Relaxed point defects in In2Se3 (R3m)

Each is one defect in a periodic cell, named by the atoms that it adds and removes. Nearby atoms may have rearranged, and its site needn't be the most stable one. Unless it was free, the lattice is the bulk crystal's, which may come from another functional.

In in place of one Se atom (In21Se29, charge +3), relaxed in r2SCAN+rVV10:
50
Lattice="10.0973 -3.4978 0 -4.0389 2.3319 -9.66 0 13.9913 0" pbc="T T T"
Se -3.974 2.308 -9.59
Se -1.943 5.784 -9.568
Se -3.973 9.344 -9.559
Se 0.005 9.27 -9.618
Se 4.15 9.256 -9.635
Se -1.952 12.769 -9.581
Se 0.089 2.34 -9.484
Se 4.047 2.284 -9.486
Se 2.093 5.775 -9.483
Se 2.123 12.85 -9.315
In 2.096 10.33 -8.508
In -1.988 3.475 -8.352
In 6.142 3.493 -8.443
In 6.128 10.46 -8.412
In -0.041 13.998 -8.354
In 0.073 6.961 -8.335
In 4.117 6.958 -8.315
In -1.936 10.457 -8.309
In 4.248 0.002 -8.232
In 2.097 3.483 -8.202
Se 1.75 10.338 -5.966
Se 5.99 3.696 -5.893
Se -2.081 3.52 -5.778
Se -0.126 6.948 -5.785
Se 3.947 7.013 -5.758
Se -2.079 10.529 -5.753
Se 6.027 10.528 -5.849
Se 0.223 13.876 -5.839
Se 4.108 -0.01 -5.667
Se 1.982 3.471 -5.657
In 3.663 11.535 -4.653
In -1.741 1.095 -4.608
In 6.04 1.526 -4.423
In 1.885 8.134 -4.245
In 5.98 8.199 -4.204
In -0.021 4.732 -4.085
In 3.962 4.75 -4.065
In 8.027 4.748 -4.115
In -0.101 11.691 -4.095
In 2.008 1.289 -3.914
Se 4.026 9.573 -2.888
Se 7.97 9.562 -2.865
Se 2.047 12.841 -2.858
Se -0.181 2.388 -2.797
Se 7.974 2.364 -2.813
Se 6.016 5.941 -2.773
Se -0.015 9.398 -2.786
Se 4.111 2.386 -2.74
Se 1.967 5.949 -2.729
In 5.961 11.772 -2.23

In in place of one Se atom (In21Se29, charge +5), loosely relaxed in r2SCAN+rVV10:
50
Lattice="10.0973 -3.4978 0 -4.0389 2.3319 -9.66 0 13.9913 0" pbc="T T T"
Se -3.981 2.346 -9.592
Se -1.992 5.84 -9.638
Se 2.094 5.774 -9.556
Se -3.974 9.368 -9.645
Se -2.023 12.829 -9.642
Se 4.031 2.32 -9.498
Se 0.093 2.38 -9.541
Se 2.081 12.868 -8.749
In 6.124 3.553 -8.455
In 0.067 6.965 -8.451
In -1.955 3.548 -8.4
In 4.114 6.959 -8.404
In 2.088 10.191 -8.364
In -1.959 10.501 -8.416
In 6.065 10.505 -8.409
In -0.275 14.142 -8.316
In 2.083 3.511 -8.2
In 4.416 0.148 -8.147
Se 5.957 3.763 -5.896
Se -0.283 6.911 -5.901
Se -2.101 3.569 -5.812
Se 3.888 7.016 -5.837
Se 1.983 10.271 -5.822
Se -1.997 10.516 -5.847
Se 6.057 10.583 -5.815
Se 0.214 13.89 -5.838
Se 4.136 0.094 -5.592
Se 1.953 3.484 -5.649
In -1.7 1.213 -4.623
In 5.994 8.151 -4.508
In 3.813 11.688 -4.511
In 6.042 1.623 -4.389
In 1.646 7.962 -4.43
In 0.089 11.576 -4.333
In -0.039 4.73 -4.106
In 3.948 4.779 -4.092
In 7.973 4.781 -4.093
In 2.003 1.37 -3.824
Se 8.096 9.572 -2.977
Se 2.009 12.881 -2.868
Se -0.214 2.437 -2.757
Se 7.993 2.415 -2.805
Se 1.958 5.997 -2.756
Se 5.991 6.08 -2.84
Se -0.017 9.417 -2.836
Se 4.04 9.622 -2.837
Se 4.11 2.478 -2.693
In 6.124 10.121 -1.57
Se 4.076 6.999 -0.001
Se 8.156 6.973 -0.01

In in place of one Se atom (In21Se29, charge -1), relaxed in r2SCAN+rVV10:
50
Lattice="10.0973 -3.4978 0 -4.0389 2.3319 -9.66 0 13.9913 0" pbc="T T T"
Se -3.952 9.328 -9.561
Se -1.786 12.727 -9.596
Se 3.971 2.474 -9.522
Se 2.043 5.845 -9.496
Se 0.14 9.252 -9.533
Se 4.288 9.409 -9.474
Se -0.147 2.39 -9.387
Se -2.055 5.644 -9.361
Se 2.296 12.877 -9.438
In 6.507 10.857 -8.511
In 4.606 0.089 -8.435
In 4.133 7.047 -8.4
In -1.883 10.453 -8.397
In 2.188 10.502 -8.396
In 0.188 13.983 -8.404
In 1.939 3.502 -8.284
In 6.063 3.503 -8.343
In -0.022 6.909 -8.314
In -2.517 3.127 -8.117
Se 3.905 6.9 -5.854
Se -2.099 10.426 -5.863
Se 6.018 10.437 -5.906
Se 3.993 -0.022 -5.8
Se 5.992 3.453 -5.784
Se -0.062 6.983 -5.754
Se 1.979 10.45 -5.843
Se -0.044 13.991 -5.845
Se 1.943 3.503 -5.724
Se -1.987 3.558 -5.603
In 5.865 8.137 -4.381
In -0.058 11.657 -4.357
In 4.062 11.67 -4.284
In 7.936 -2.287 -4.246
In 2.02 1.171 -4.225
In 8.012 4.677 -4.163
In 5.985 1.133 -4.099
In 4.021 4.633 -4.138
In 1.94 8.2 -4.148
In -0.057 4.753 -4.019
Se 7.978 9.313 -2.97
Se 6.017 5.933 -2.856
Se 4.005 9.373 -2.878
Se -0.041 2.245 -2.753
Se 3.978 2.354 -2.753
Se 2.013 5.882 -2.764
Se -0.061 9.426 -2.844
Se 1.895 12.861 -2.826
Se 5.97 -1.186 -2.746
Se 7.991 2.429 -2.725
In -0.298 13.827 -1.188

In in place of one Se atom (In21Se29, charge -3), relaxed in r2SCAN+rVV10:
50
Lattice="10.0973 -3.4978 0 -4.0389 2.3319 -9.66 0 13.9913 0" pbc="T T T"
Se 0.051 2.337 -9.456
Se 4.1 2.357 -9.537
Se -1.927 5.787 -9.487
Se 2.069 5.772 -9.47
Se 6.112 5.815 -9.51
Se 0.061 9.301 -9.541
Se 4.09 9.276 -9.499
Se 2.061 12.863 -9.46
Se -2.111 12.835 -9.405
In 4.553 -0.223 -8.423
In -2.409 3.189 -8.448
In 6.135 3.434 -8.378
In -1.944 10.502 -8.362
In 2.102 10.514 -8.406
In 6.024 11.037 -8.394
In -0.005 13.963 -8.396
In 2.098 3.391 -8.325
In 0.045 6.959 -8.346
In 4.095 6.994 -8.337
Se 3.971 -0.066 -5.773
Se -1.976 3.532 -5.78
Se 1.986 3.475 -5.778
Se 6.003 3.466 -5.822
Se 3.966 6.94 -5.788
Se -0.046 7.005 -5.794
Se -2.092 10.442 -5.807
Se 6.035 10.378 -5.777
Se 1.981 10.453 -5.841
Se -0.03 13.982 -5.817
In 8.001 -2.276 -4.267
In -0.039 11.675 -4.281
In 6.029 1.128 -4.211
In 2.067 1.18 -4.218
In 3.984 4.656 -4.157
In 8.009 4.688 -4.181
In 1.951 8.211 -4.161
In 4.115 11.658 -4.226
In -0.1 4.728 -4.144
In 5.928 8.194 -4.145
Se 6.072 -1.141 -2.768
Se 0.004 2.337 -2.822
Se 4.035 2.37 -2.783
Se 7.994 2.429 -2.777
Se 1.962 5.888 -2.818
Se 5.994 5.878 -2.82
Se -0.068 9.411 -2.834
Se 3.927 9.391 -2.771
Se 8.058 9.355 -2.831
Se 1.995 12.856 -2.837
In -0.009 13.977 -1.099

In in place of one Se atom (In21Se29, charge +2, atomic moments summing to 0.6 μB), relaxed in r2SCAN+rVV10:
50
Lattice="10.0973 -3.4978 0 -4.0389 2.3319 -9.66 0 13.9913 0" pbc="T T T"
Se -3.897 2.293 -9.594
Se -1.902 5.813 -9.624
Se 4.181 9.233 -9.645
Se 0.025 9.28 -9.633
Se -3.954 9.353 -9.566
Se 0.144 2.246 -9.507
Se 4.097 2.276 -9.539
Se 2.115 5.775 -9.512
Se -1.882 12.782 -9.527
Se 2.126 12.847 -9.363
In 6.183 3.484 -8.476
In 2.135 10.341 -8.531
In -1.893 3.504 -8.352
In 0.094 6.968 -8.359
In 6.163 10.448 -8.395
In 4.28 -0.029 -8.301
In 2.134 3.467 -8.259
In 4.132 6.953 -8.306
In -1.915 10.45 -8.299
In 0.038 13.958 -8.208
Se 1.695 10.334 -6.001
Se 5.991 3.699 -5.933
Se 4.064 -0.031 -5.751
Se -2.121 3.478 -5.767
Se -0.117 6.941 -5.811
Se 3.961 7.008 -5.752
Se 5.988 10.485 -5.845
Se 1.963 3.459 -5.717
Se -2.087 10.53 -5.745
Se -0.02 13.987 -5.672
In 3.665 11.481 -4.757
In 6.075 1.504 -4.49
In 8.083 -2.297 -4.176
In 1.91 8.137 -4.236
In -0.058 4.703 -4.142
In 3.947 4.721 -4.095
In 8.044 4.755 -4.142
In 5.985 8.208 -4.141
In 1.978 1.239 -4.017
In -0.116 11.73 -4.044
Se 4.02 9.592 -2.889
Se 2.124 12.816 -2.892
Se 4.118 2.325 -2.827
Se 7.988 2.389 -2.834
Se 1.955 5.924 -2.768
Se 6 5.896 -2.79
Se 0.009 9.394 -2.8
Se -0.057 2.43 -2.72
Se 7.982 9.413 -2.719
In 5.64 12.183 -2.145

In in place of one Se atom (In21Se29, charge +4, atomic moments summing to 0.6 μB), relaxed in r2SCAN+rVV10:
50
Lattice="10.0973 -3.4978 0 -4.0389 2.3319 -9.66 0 13.9913 0" pbc="T T T"
Se -3.993 2.332 -9.575
Se -1.977 5.806 -9.611
Se -3.981 9.359 -9.586
Se -1.988 12.804 -9.602
Se 4.031 2.295 -9.484
Se 0.076 2.367 -9.521
Se 2.1 5.779 -9.513
Se 2.113 12.877 -9.045
In 2.092 10.283 -8.514
In -1.983 3.513 -8.366
In 6.126 3.518 -8.448
In 0.061 6.969 -8.414
In -1.948 10.482 -8.351
In 6.091 10.484 -8.402
In 4.112 6.972 -8.342
In -0.154 14.078 -8.33
In 4.325 0.08 -8.152
In 2.076 3.498 -8.205
Se 5.97 3.725 -5.892
Se -0.231 6.908 -5.864
Se 1.86 10.307 -5.944
Se -2.09 3.525 -5.78
Se 3.934 7.028 -5.773
Se -2.048 10.526 -5.784
Se 6.043 10.539 -5.823
Se 0.228 13.903 -5.839
Se 1.973 3.47 -5.654
Se 4.125 0.031 -5.595
In -1.73 1.117 -4.6
In 3.729 11.581 -4.581
In 6.047 1.571 -4.393
In 1.735 8.026 -4.405
In 5.994 8.181 -4.277
In 0.011 11.636 -4.257
In -0.032 4.708 -4.104
In 3.955 4.758 -4.082
In 8.005 4.758 -4.107
In 2.009 1.312 -3.866
Se 8.015 9.518 -2.877
Se 2.023 12.841 -2.855
Se -0.201 2.392 -2.773
Se 7.996 2.383 -2.805
Se 1.955 5.982 -2.758
Se 6.006 5.976 -2.788
Se 0.008 9.407 -2.835
Se 4.094 9.61 -2.823
Se 4.106 2.43 -2.712
In 6.1 11.156 -1.98
Se 8.189 6.938 -0.01
Se 4.039 6.969 0.001

In in place of one Se atom (In21Se29, charge -2, atomic moments summing to 0.6 μB), relaxed in r2SCAN+rVV10:
50
Lattice="10.0973 -3.4978 0 -4.0389 2.3319 -9.66 0 13.9913 0" pbc="T T T"
Se 4.037 2.426 -9.53
Se 2.044 5.809 -9.481
Se -3.969 9.32 -9.542
Se 0.106 9.271 -9.539
Se 4.192 9.336 -9.489
Se -1.915 12.764 -9.524
Se 2.191 12.863 -9.457
Se -0.041 2.363 -9.426
Se -1.991 5.714 -9.413
In 6.312 10.915 -8.473
In 4.587 -0.042 -8.43
In 6.101 3.473 -8.354
In 4.109 7.014 -8.377
In -1.911 10.468 -8.387
In 2.15 10.504 -8.402
In 0.114 13.97 -8.401
In -2.461 3.151 -8.272
In 2.018 3.449 -8.298
In 0.007 6.937 -8.313
Se 6.016 10.422 -5.855
Se 3.975 -0.047 -5.789
Se 5.997 3.46 -5.796
Se 3.931 6.919 -5.827
Se -0.059 6.988 -5.758
Se -2.098 10.433 -5.845
Se 1.973 10.447 -5.845
Se -0.04 13.991 -5.834
Se 1.959 3.492 -5.745
Se -1.981 3.555 -5.681
In 7.963 -2.269 -4.253
In 5.895 8.163 -4.296
In -0.052 11.672 -4.334
In 4.071 11.667 -4.252
In 2.041 1.18 -4.222
In 4.003 4.642 -4.15
In 8.01 4.683 -4.167
In 1.938 8.205 -4.151
In 6.004 1.128 -4.143
In -0.084 4.734 -4.043
Se 8.013 9.341 -2.919
Se 6.015 -1.166 -2.75
Se -0.018 2.294 -2.776
Se 4.004 2.363 -2.765
Se 1.993 5.888 -2.782
Se 6.004 5.914 -2.843
Se -0.067 9.43 -2.838
Se 3.973 9.378 -2.838
Se 1.94 12.864 -2.832
Se 7.983 2.437 -2.735
In -0.174 13.884 -1.135
